Relaxed structures: Pnma Ni2Ge(101) on I4/mmm WSi2(110)

2 cells of Ni2Ge(101) on 4 of WSi2(110), with [010] along [001]; the film is strained by +3.3% and +2.9% in the plane and −3.8% along its normal. The learned potential PET-MAD placed the film on the substrate, for up to three pairs of terminations. DFT then relaxed up to 6 Å on each side of the interface, with the rest of the substrate held and the rest of the film rigid, and the same atoms of each slab alone.

The interface (24 Ge, 48 Ni, 48 Si and 24 W atoms), relaxed in r2SCAN+rVV10:
144
Lattice="-6.7392 3.917 0 -4.5533 -7.834 0 0 0 38.4" pbc="T T F"
Si -5.65 -7.191 7.352
Si -10.195 -4.552 7.353
Si -5.687 -4.552 7.353
Si -7.882 -3.274 7.352
Si -3.374 -3.274 7.352
Si -7.919 -0.635 7.353
Si -3.411 -0.635 7.353
Si -5.605 0.643 7.352
W -7.92 -5.875 7.512
W -10.151 -1.958 7.512
W -5.643 -1.958 7.512
W -7.874 1.959 7.512
Si -6.8 -6.527 9.636
Si -9.045 -5.222 9.635
Si -4.537 -5.221 9.635
Si -9.031 -2.61 9.636
Si -4.523 -2.61 9.636
Si -6.768 -1.304 9.635
Si -2.26 -1.304 9.635
Si -6.754 1.307 9.636
W -4.552 -7.832 9.71
W -6.783 -3.915 9.71
W -2.275 -3.915 9.71
W -4.507 0.002 9.71
W -3.415 -5.876 11.914
Si -5.67 -4.565 11.914
Si -7.899 -3.269 11.914
Si -3.392 -3.269 11.914
W -5.646 -1.959 11.914
W -1.138 -1.959 11.914
Si -7.901 -0.648 11.914
Si -3.393 -0.648 11.914
Si -5.623 0.648 11.914
Si -1.115 0.648 11.914
W -3.37 1.959 11.914
Si -5.624 3.269 11.914
W -4.551 -7.829 14.181
Si -6.802 -6.525 14.178
Si -9.041 -5.221 14.178
Si -4.535 -5.228 14.182
W -6.785 -3.92 14.178
W -2.279 -3.919 14.177
Si -9.038 -2.61 14.182
Si -4.527 -2.61 14.165
Si -6.764 -1.311 14.17
Si -2.254 -1.305 14.167
W -4.506 0.003 14.172
Si -6.76 1.314 14.172
Si -3.403 -3.259 16.449
W -5.638 -1.956 16.403
W -1.136 -1.952 16.418
Si -3.373 -0.661 16.446
Si -7.902 -0.643 16.429
Si -5.622 0.65 16.421
W -3.371 1.957 16.433
W -3.419 -5.881 16.454
Si -10.177 -4.56 16.489
Si -5.663 -4.568 16.466
Si -7.91 -3.267 16.462
Si -1.119 0.645 16.49
W -6.792 -3.901 18.638
Si -6.73 -1.297 18.61
W -8.994 0.022 18.646
W -4.513 -0.032 18.634
Si -6.751 1.316 18.645
Si -4.566 -2.674 18.747
Si -9.006 -2.527 18.741
W -0.015 -0.007 18.736
Si -2.295 1.27 18.701
Si -4.507 2.537 18.695
Si -4.493 -5.141 18.757
Si -2.278 -1.338 18.771
Ni -5.721 -5.846 20.479
Ni -8.981 -3.962 20.457
Ni -7.692 -1.62 20.578
Ni -5.694 1.734 20.647
Ni -3.446 -2.301 20.737
Ni -2.45 -0.052 20.657
Ni -3.331 -5.671 20.778
Ge -5.42 -0.716 20.874
Ge -7.92 0.745 20.864
Ni -6.626 -3.699 21.143
Ge -4.566 -7.822 21.358
Ge -7.855 -5.764 21.501
Ge -4.656 -4.283 22.111
Ge -8.324 -2.762 22.539
Ni -5.629 -2.057 22.691
Ni -8.963 -0.264 22.669
Ni -7.653 2.166 22.748
Ni -9.611 -4.747 22.848
Ni -4.308 0.31 22.831
Ni -6.153 -6.838 22.855
Ge -3.238 -1.813 23.138
Ni -3.719 -6.115 23.363
Ge -6.587 0.144 23.392
Ni -6.72 -4.335 23.514
Ni -4.257 -3.622 24.366
Ni -7.625 -1.641 24.45
Ge -6.794 3.764 24.524
Ge -3.382 1.79 24.554
Ni -2.397 -0.364 24.808
Ni -5.041 -1.145 24.911
Ni -8.471 0.854 24.878
Ni -5.709 1.712 24.907
Ni -5.557 -5.857 25.225
Ni -8.923 -3.845 25.155
Ge -6.325 -3.26 25.513
Ge -9.694 -1.302 25.513
Ge -3.316 -1.992 26.269
Ge -6.686 -0.033 26.269
Ni -4.119 0.56 26.552
Ni -7.489 2.518 26.552
Ni -4.558 -4.101 26.891
Ni -7.928 -2.142 26.891
Ni -7.254 -4.882 26.952
Ni -10.624 -2.924 26.952
Ge -1.716 0.782 27.21
Ge -5.086 2.74 27.21
Ni -5.345 -1.597 27.441
Ni -8.715 0.362 27.441
Ni -2.757 -0.999 28.286
Ni -6.127 0.959 28.286
Ge -6.394 -3.39 28.607
Ge -9.763 -1.432 28.607
Ni -5.406 -5.57 28.828
Ni -8.775 -3.612 28.828
Ni -3.524 1.546 28.826
Ni -6.894 3.504 28.826
Ni -3.978 -3.116 29.088
Ni -7.348 -1.157 29.088
Ge -4.773 -0.593 29.52
Ge -8.143 1.365 29.52
Ni -7.12 -4.637 30.565
Ni -10.489 -2.679 30.565
Ge -1.674 0.856 30.626
Ge -5.044 2.815 30.626
Ni -5.798 -2.362 30.731
Ni -9.168 -0.403 30.731
Ni -3.059 -1.524 30.814
Ni -6.429 0.435 30.814
Ge -4.723 -4.391 31.093
Ge -8.093 -2.433 31.093
Ni -3.918 0.875 31.117
Ni -7.287 2.834 31.117

The strained slab of Pnma Ni2Ge(101) alone (24 Ge and 48 Ni atoms), relaxed in r2SCAN+rVV10:
72
Lattice="-6.7392 3.917 0 -4.5533 -7.834 0 0 0 24" pbc="T T F"
Ni -5.72 -6.148 6.748
Ni -9.089 -4.189 6.748
Ge -4.881 -0.829 6.808
Ge -8.251 1.129 6.808
Ni -6.576 -3.742 7.087
Ni -9.946 -1.784 7.087
Ni -3.816 -2.873 7.167
Ni -7.185 -0.914 7.167
Ni -2.52 -0.645 7.348
Ni -5.89 1.314 7.348
Ge -3.397 1.726 7.268
Ge -6.767 3.685 7.268
Ge -4.866 -4.678 8.343
Ge -8.236 -2.72 8.343
Ni -5.638 -2.13 8.767
Ni -9.008 -0.172 8.767
Ni -6.105 -6.808 9.044
Ni -9.475 -4.849 9.044
Ni -4.226 0.299 9.066
Ni -7.596 2.257 9.066
Ge -3.234 -1.875 9.325
Ge -6.604 0.084 9.325
Ni -6.873 -4.253 9.596
Ni -10.243 -2.295 9.596
Ni -4.296 -3.697 10.434
Ni -7.666 -1.738 10.434
Ge -3.36 1.797 10.672
Ge -6.729 3.756 10.672
Ni -5.085 -1.196 11.012
Ni -2.367 -0.366 10.953
Ni -8.455 0.762 11.012
Ni -5.736 1.593 10.953
Ni -5.542 -5.845 11.324
Ni -8.912 -3.886 11.324
Ge -6.31 -3.279 11.621
Ge -9.68 -1.32 11.621
Ge -3.302 -2.01 12.377
Ge -6.671 -0.052 12.377
Ni -4.104 0.541 12.659
Ni -7.474 2.5 12.659
Ni -4.543 -4.119 12.999
Ni -7.913 -2.16 12.999
Ni -7.24 -4.901 13.059
Ni -10.609 -2.942 13.059
Ge -1.702 0.764 13.318
Ge -5.072 2.722 13.318
Ni -5.331 -1.615 13.548
Ni -8.7 0.343 13.548
Ni -2.743 -1.018 14.394
Ni -6.112 0.941 14.394
Ge -6.379 -3.408 14.715
Ge -9.748 -1.45 14.715
Ni -5.391 -5.588 14.936
Ni -8.761 -3.63 14.936
Ni -3.51 1.527 14.934
Ni -6.879 3.486 14.934
Ni -3.964 -3.134 15.196
Ni -7.334 -1.176 15.196
Ge -4.759 -0.612 15.628
Ge -8.128 1.347 15.628
Ni -7.105 -4.655 16.672
Ni -10.475 -2.697 16.672
Ge -1.66 0.838 16.734
Ge -5.029 2.796 16.734
Ni -5.783 -2.38 16.839
Ni -9.153 -0.422 16.839
Ni -3.045 -1.542 16.922
Ni -6.415 0.416 16.922
Ge -4.709 -4.41 17.201
Ge -8.078 -2.451 17.201
Ni -3.903 0.857 17.224
Ni -7.273 2.815 17.224

The interface (24 Ge, 48 Ni, 48 Si and 24 W atoms), relaxed in r2SCAN+rVV10:
144
Lattice="-6.7392 3.917 0 -4.5533 -7.834 0 0 0 38.4" pbc="T T F"
Si -5.65 -7.191 7.184
Si -10.195 -4.552 7.184
Si -5.687 -4.552 7.184
Si -7.882 -3.274 7.184
Si -3.374 -3.274 7.184
Si -7.919 -0.635 7.184
Si -3.411 -0.635 7.184
Si -5.605 0.643 7.184
W -7.92 -5.875 7.343
W -10.151 -1.958 7.343
W -5.643 -1.958 7.343
W -7.874 1.959 7.343
W -4.552 -7.832 9.541
Si -6.8 -6.527 9.467
Si -9.045 -5.222 9.466
Si -4.537 -5.221 9.466
W -6.783 -3.915 9.541
W -2.275 -3.915 9.541
Si -9.031 -2.61 9.467
Si -4.523 -2.61 9.467
Si -6.768 -1.304 9.466
Si -2.26 -1.304 9.466
W -4.507 0.002 9.541
Si -6.754 1.307 9.467
W -3.415 -5.876 11.745
Si -5.67 -4.565 11.745
Si -7.899 -3.269 11.745
Si -3.392 -3.269 11.745
W -5.646 -1.959 11.745
W -1.138 -1.959 11.745
Si -7.901 -0.648 11.745
Si -3.393 -0.648 11.745
Si -5.623 0.648 11.745
Si -1.115 0.648 11.745
W -3.37 1.959 11.745
Si -5.624 3.269 11.745
Si -4.543 -5.23 14.015
W -6.792 -3.919 14.013
W -2.284 -3.923 14.008
Si -9.043 -2.614 14.018
Si -4.538 -2.611 14.008
Si -6.771 -1.313 14.001
Si -2.258 -1.307 14.004
W -4.515 -0.003 14.002
W -0.003 0.002 14.006
Si -6.763 1.31 14.002
Si -2.255 1.306 14.013
Si -4.496 2.609 14.013
W -1.139 -1.942 16.249
W -3.439 -5.897 16.283
Si -5.68 -4.579 16.294
Si -7.921 -3.273 16.295
Si -3.416 -3.262 16.251
W -5.659 -1.966 16.252
Si -7.889 -0.664 16.266
Si -3.393 -0.658 16.258
Si -1.128 0.646 16.324
Si -5.653 0.652 16.273
W -3.383 1.951 16.267
Si -5.637 3.263 16.328
W -2.282 -3.907 18.399
W -4.531 -0.025 18.427
W -6.801 -3.914 18.473
Si -2.306 -1.354 18.491
Si -4.495 -5.137 18.579
Si -4.597 -2.627 18.561
Si -9.004 -2.529 18.573
W -0.022 -0.01 18.594
Si -6.814 1.229 18.555
Si -2.274 1.305 18.553
Si -4.511 2.591 18.55
Si -6.804 -1.355 18.686
Ni -5.676 -5.711 20.411
Ni -8.976 -3.87 20.413
Ni -2.413 -0.15 20.419
Ni -5.685 1.743 20.437
Ni -3.138 -5.387 20.501
Ni -6.118 -2.875 20.671
Ge -2.4 -2.942 20.695
Ge -4.96 -0.828 20.718
Ni -7.274 -0.347 20.831
Ge -7.894 -5.784 21.074
Ge -4.565 -7.795 21.154
Ge -8.175 -2.228 22.044
Ge -4.75 -4.284 22.206
Ni -3.876 -2.176 22.168
Ni -1.143 -1.697 22.204
Ni -4.257 0.465 22.47
Ni -7.068 -4.21 22.611
Ni -3.668 -6.259 22.733
Ni -1.704 0.984 22.72
Ni -5.255 2.818 22.752
Ni -6.094 -1.671 22.978
Ni -8.96 -0.088 23.014
Ge -6.513 0.644 23.155
Ge -2.827 -0.953 23.692
Ge -4.57 -7.771 24.236
Ge -7.944 -5.732 24.193
Ni -5.383 -5.139 24.424
Ni -8.671 -3.217 24.393
Ni -3.947 -2.781 24.754
Ni -4.746 -0.009 24.806
Ni -7.848 1.831 24.783
Ni -7.359 -0.789 24.93
Ge -2.998 -4.983 25.032
Ge -6.329 -2.975 25.006
Ni -2.04 0.496 25.327
Ni -5.409 2.454 25.327
Ni -4.006 -6.744 26.252
Ni -7.375 -4.785 26.252
Ge -3.073 -1.268 26.549
Ge -6.442 0.691 26.549
Ni -4.822 -4.275 26.735
Ni -2.079 -3.44 26.693
Ni -8.192 -2.317 26.735
Ni -5.449 -1.482 26.693
Ni -0.719 -1.095 27.157
Ni -4.088 0.864 27.157
Ge -6.032 -6.352 27.389
Ge -9.402 -4.394 27.389
Ge -3.036 -5.08 28.135
Ge -6.406 -3.122 28.135
Ni -3.857 -2.619 28.398
Ni -7.227 -0.66 28.398
Ni -4.257 -7.172 28.734
Ni -7.626 -5.214 28.734
Ni -2.358 -0.038 28.948
Ni -5.728 1.921 28.948
Ge -1.391 -2.245 29.244
Ge -4.76 -0.287 29.244
Ni -5.11 -4.768 29.252
Ni -8.479 -2.809 29.252
Ni -2.467 -4.099 30.168
Ni -5.837 -2.141 30.168
Ni -3.305 -1.66 30.594
Ni -0.452 -0.642 30.634
Ni -6.674 0.299 30.594
Ni -3.822 1.317 30.634
Ge -6.065 -6.419 30.753
Ge -9.435 -4.46 30.753
Ni -3.646 -6.133 30.898
Ni -7.016 -4.175 30.898
Ge -4.48 -3.685 31.283
Ge -7.85 -1.726 31.283

The strained slab of Pnma Ni2Ge(101) alone (24 Ge and 48 Ni atoms), relaxed in r2SCAN+rVV10:
72
Lattice="-6.7392 3.917 0 -4.5533 -7.834 0 0 0 24" pbc="T T F"
Ge -1.636 -2.568 6.548
Ge -5.006 -0.61 6.55
Ge -4.621 -7.706 6.929
Ge -7.99 -5.747 6.927
Ni -2.475 -0.136 6.873
Ni -5.844 1.822 6.872
Ni -5.684 -5.658 7.092
Ni -9.054 -3.7 7.092
Ni -2.799 -4.568 7.174
Ni -6.168 -2.61 7.175
Ni -3.645 -2.147 7.653
Ni -7.016 -0.189 7.652
Ge -4.742 -4.034 8.47
Ge -8.111 -2.075 8.469
Ni -0.989 -1.46 8.557
Ni -4.357 0.501 8.558
Ni -3.79 -6.275 8.747
Ni -7.16 -4.318 8.746
Ni -1.87 0.9 9.035
Ni -5.24 2.859 9.035
Ni -2.264 -3.65 9.386
Ni -5.633 -1.689 9.386
Ge -3.074 -1.17 9.664
Ge -6.444 0.788 9.664
Ge -4.625 -7.717 10.396
Ge -7.994 -5.759 10.396
Ni -5.374 -5.121 10.554
Ni -8.743 -3.163 10.553
Ni -4.022 -2.796 11.087
Ni -1.282 -1.967 11.053
Ni -7.392 -0.837 11.087
Ni -4.652 -0.008 11.053
Ge -3.039 -4.981 11.236
Ge -6.409 -3.022 11.236
Ni -2.113 0.481 11.539
Ni -5.482 2.44 11.539
Ni -4.079 -6.758 12.465
Ni -7.448 -4.8 12.465
Ge -3.146 -1.282 12.761
Ge -6.515 0.676 12.761
Ni -4.895 -4.29 12.947
Ni -2.152 -3.455 12.905
Ni -8.265 -2.331 12.947
Ni -5.522 -1.496 12.905
Ni -0.791 -1.109 13.37
Ni -4.161 0.849 13.37
Ge -6.105 -6.367 13.601
Ge -9.475 -4.408 13.601
Ge -3.109 -5.095 14.348
Ge -6.479 -3.136 14.348
Ni -3.93 -2.634 14.61
Ni -7.3 -0.675 14.61
Ni -4.33 -7.187 14.946
Ni -7.699 -5.229 14.946
Ni -2.431 -0.052 15.161
Ni -5.801 1.906 15.161
Ni -5.183 -4.782 15.464
Ni -8.552 -2.824 15.464
Ge -1.463 -2.26 15.457
Ge -4.833 -0.302 15.457
Ni -2.54 -4.114 16.381
Ni -5.909 -2.156 16.381
Ni -3.377 -1.675 16.806
Ni -0.525 -0.657 16.846
Ni -6.747 0.284 16.806
Ni -3.894 1.302 16.846
Ge -6.138 -6.433 16.965
Ge -9.507 -4.475 16.965
Ni -3.719 -6.148 17.11
Ni -7.088 -4.189 17.11
Ge -4.553 -3.699 17.495
Ge -7.923 -1.741 17.495
